Relaxed surfaces of KZr7Y14Ni14Si14Cl14 (P-3)

Miller indices refer to the conventional cell with roughly a = 10.4 Å, c = 15.0 Å. A slab's termination, or an adsorbate's site, needn't be the most stable one. Unless it was free, the lattice is the bulk crystal's, which may come from another functional.

A (3-2-11) slab (56 Cl, 4 K, 56 Ni, 56 Si, 56 Y and 28 Zr atoms), relaxed in r2SCAN+rVV10 with the first 115 atoms held:
256
Lattice="17.998 0 0 -2.8659 23.0997 0 0 0 30.1485" pbc="T T F"
Y 7.303 14.408 12.116
Si 4.549 13.526 12.215
Si 6.048 22.342 12.218
Y 3.33 21.399 12.289
Zr 12.867 1.973 12.432
Ni 15.439 3.026 12.431
Cl 0.602 20.542 12.387
Ni 10.298 1.017 12.512
Cl 4.348 6.584 12.538
Y 1.689 5.639 12.581
Si 16.886 4.79 12.686
Si 0.366 13.571 12.69
Y 15.6 12.674 12.794
Cl 12.94 11.737 12.856
Zr 4.384 16.281 12.95
Ni 6.951 17.345 12.899
Ni 1.804 15.324 12.98
Cl 13.868 20.899 13.012
Si 12.782 4.755 13.142
Y 11.2 19.944 13.086
K 3.026 0.375 13.172
Si 8.403 19.096 13.201
Cl 7.317 2.951 13.331
Y 9.985 3.907 13.258
Ni 14.233 6.506 13.444
Zr 16.801 7.57 13.394
Ni 1.383 8.526 13.364
Y 5.585 11.177 13.549
Cl 8.245 12.113 13.488
Si 2.821 10.28 13.654
Si 4.299 19.061 13.658
Cl -1.161 17.267 13.806
Y 1.498 18.211 13.763
Ni 10.887 22.834 13.832
Ni 5.746 20.825 13.912
Zr 8.318 21.877 13.911
Cl 2.585 3.309 13.957
Si 15.137 1.509 14.125
Y -0.143 2.452 14.055
Si 16.636 10.325 14.128
Y 13.882 9.442 14.228
Cl 11.215 8.451 14.31
Zr 2.669 13.081 14.318
Ni 5.28 14.073 14.306
Ni 0.071 12.08 14.392
Cl 12.136 17.651 14.435
Y 9.482 16.712 14.517
Si 11.024 1.55 14.609
Si 6.714 15.826 14.586
Y 8.266 0.674 14.691
Cl 2.724 22.791 14.714
Zr 15.052 4.288 14.835
Ni -0.401 5.311 14.804
Ni 12.507 3.265 14.867
Y 3.84 7.902 14.98
Cl 6.516 8.885 14.957
Si 1.082 7.026 15.062
Si 2.526 15.85 15.085
Cl 15.102 14.025 15.236
Y -0.242 14.964 15.154
Ni 9.169 19.596 15.279
Cl 0.89 0.125 15.361
Ni 3.96 17.603 15.364
Zr 6.57 18.595 15.353
Y 13.356 22.234 15.443
Si 14.966 7.067 15.546
Si 10.602 21.351 15.543
Y 12.248 6.124 15.616
Cl 9.52 5.267 15.714
Ni 16.351 8.842 15.839
Zr 0.921 9.798 15.76
Ni 3.494 10.851 15.758
Y 7.742 13.464 15.908
Cl 10.401 14.409 15.865
Si 4.94 12.615 16.013
Si 6.419 21.396 16.017
Y 3.654 20.499 16.121
Ni 15.87 2.07 16.227
Cl 0.995 19.562 16.183
Ni 10.723 0.05 16.307
Zr 13.303 1.006 16.277
Cl 4.788 5.625 16.339
Y 2.12 4.669 16.413
Si 17.322 3.821 16.528
K 9.079 8.201 16.499
Si 0.837 12.58 16.47
Y 16.038 11.732 16.585
Cl 13.37 10.776 16.659
Zr 4.855 15.395 16.721
Ni 7.436 16.351 16.691
Ni 2.288 14.331 16.772
Cl 14.298 19.938 16.815
Y 11.638 19.002 16.877
Si 13.218 3.786 16.985
Si 8.874 18.105 16.981
Cl 7.758 1.992 17.133
Y 10.417 2.937 17.09
Ni 14.665 5.55 17.24
Zr -0.761 6.603 17.239
Ni 1.807 7.559 17.159
Cl 8.638 11.134 17.284
Y 5.91 10.277 17.382
Si 3.192 9.334 17.453
Si 4.691 18.15 17.455
Cl -0.73 16.276 17.637
Y 1.937 17.267 17.555
Zr 8.722 20.906 17.646
Ni 11.333 21.898 17.634
Ni 6.124 19.905 17.719
Y 0.402 1.437 17.844
Cl 3.057 2.376 17.762
Si 15.633 0.551 17.913
Si -0.921 9.375 17.936
Cl 11.642 7.516 18.042
Y 14.319 8.499 18.018
Cl 17.56 2.006 7.747
Si 12.283 0.37 7.882
Y 15.073 1.101 8.023
Si 3.811 14.691 8.366
Cl 9.266 16.155 8.373
Zr 12.311 3.001 8.531
Y 6.604 15.424 8.531
Ni 10.366 1.589 8.686
Cl 3.508 7.534 8.692
Si 16.22 5.917 8.788
Ni 14.354 4.528 8.899
Y 1.01 6.649 8.968
Zr 3.843 17.321 9.019
Si 12.3 5.693 9.136
Cl 13.184 21.891 9.073
Ni 1.896 15.924 9.176
Si 7.716 20.178 9.307
Y 10.496 21.021 9.254
Ni 5.89 18.795 9.381
Cl 7.127 3.817 9.483
Y 9.613 4.75 9.627
Ni 14.152 7.027 9.565
Zr 16.222 8.525 9.561
Cl 7.589 13.099 9.551
Y 4.894 12.213 9.738
Si 3.854 20.003 9.682
Si 2.095 11.374 9.825
Ni 0.244 10.029 9.889
K 12.274 15.642 9.949
Ni 13.222 0.744 10.039
Y 17.284 3.458 10.039
Cl 1.986 4.341 10.047
Cl -1.363 18.173 9.963
Ni 5.698 21.345 10.036
Y 1.157 19.062 10.116
Si 16.213 11.244 10.157
Zr 7.919 22.761 10.213
Si 14.541 2.616 10.299
Cl 11.54 18.604 10.435
Cl 10.989 9.516 10.548
Ni 0.083 12.54 10.522
Ni 4.751 15.054 10.509
Y 13.523 10.291 10.613
Y 8.774 17.774 10.551
Zr 2.289 13.973 10.69
Si 10.597 2.484 10.799
Si 6.051 16.921 10.81
Y 7.86 1.622 10.902
Ni 12.28 4.09 10.938
Ni 17.139 6.288 10.967
Y 3.261 8.916 11.024
Cl 5.924 9.891 10.962
Cl 5.319 0.647 11.15
Zr 14.674 5.265 11.238
Si 0.504 8.119 11.264
Si 2.124 16.799 11.293
Y -0.608 15.962 11.382
Ni 8.793 20.506 11.423
Cl 14.809 15.031 11.533
Ni 3.781 18.41 11.457
Y 15.739 0.167 11.621
Cl 0.386 1.153 11.559
Y 11.803 7.147 11.653
Si 14.527 8.017 11.74
Zr 6.202 19.607 11.725
Si 10.174 22.311 11.768
Cl 9.156 6.211 11.856
Ni 3.161 11.718 11.903
Ni 16.029 9.753 11.966
Cl 9.922 15.465 11.971
Zr 0.567 10.797 12.244
Zr 3.045 12.075 17.936
Ni 5.485 13.221 18.21
Ni 0.463 11.171 18.251
Si 11.453 0.551 18.385
Zr 15.433 3.282 18.437
Si 7.083 14.868 18.414
Cl 12.495 16.691 18.401
Cl 6.791 7.933 18.524
Y 9.809 15.715 18.491
Y 5.862 22.738 18.526
Cl 3.268 21.738 18.644
Ni 12.832 2.371 18.734
Ni -0.081 4.433 18.678
Y 4.255 6.96 18.77
Si 1.527 6.093 18.86
Si 3.181 14.762 18.86
Zr 6.928 17.645 18.851
Cl -1.745 22.198 19.017
Y 0.466 13.898 19.109
Cl 15.714 13.094 19.244
Ni 4.459 16.638 19.175
Ni 9.291 18.835 19.214
Y 13.75 21.286 19.233
Si 15.533 5.984 19.348
Si 10.963 20.453 19.339
Zr 1.319 8.902 19.473
Y 12.784 5.151 19.614
Ni 16.858 7.846 19.635
Ni 3.529 10.334 19.636
Y 8.053 12.584 19.566
Cl 10.597 13.357 19.63
Cl 10.102 4.228 19.658
Si 7.073 20.279 19.826
Zr 13.734 0.161 19.934
K 15.302 16.162 19.88
Y 2.516 3.817 20.013
Si 5.374 11.667 20.001
Ni 15.956 1.55 20.115
Cl 1.6 18.542 20.095
Y 4.308 19.476 20.108
Ni 8.473 22.083 20.091
Cl 4.998 4.758 20.178
Ni 3.354 12.89 20.276
Y -1.251 10.67 20.429
Si 1.535 11.497 20.363
Si -0.199 2.892 20.469
Cl 14.053 9.807 20.599
Zr 5.39 14.368 20.637
Ni 7.415 15.886 20.561
Y 11.875 18.227 20.579
Cl 14.463 18.983 20.69
Si 13.907 2.737 20.833
Ni 15.759 4.089 20.762
Y 11.115 1.879 20.882
Ni 1.766 6.97 20.985
Si 9.265 17.194 20.993
Cl 8.439 1.002 21.054
Zr -0.204 5.588 21.087
Y 2.604 16.24 21.145
Ni 7.224 18.367 21.219
Cl -0.02 15.451 21.344
Si 5.366 16.996 21.338
Ni 11.181 21.294 21.456
Y 15.025 7.477 21.639
Zr 9.251 19.882 21.663
Si -0.176 8.198 21.787
Cl 12.518 6.615 21.897
Y 6.543 21.812 22.106
Si 9.326 22.54 22.267
Cl 4.073 20.887 22.426
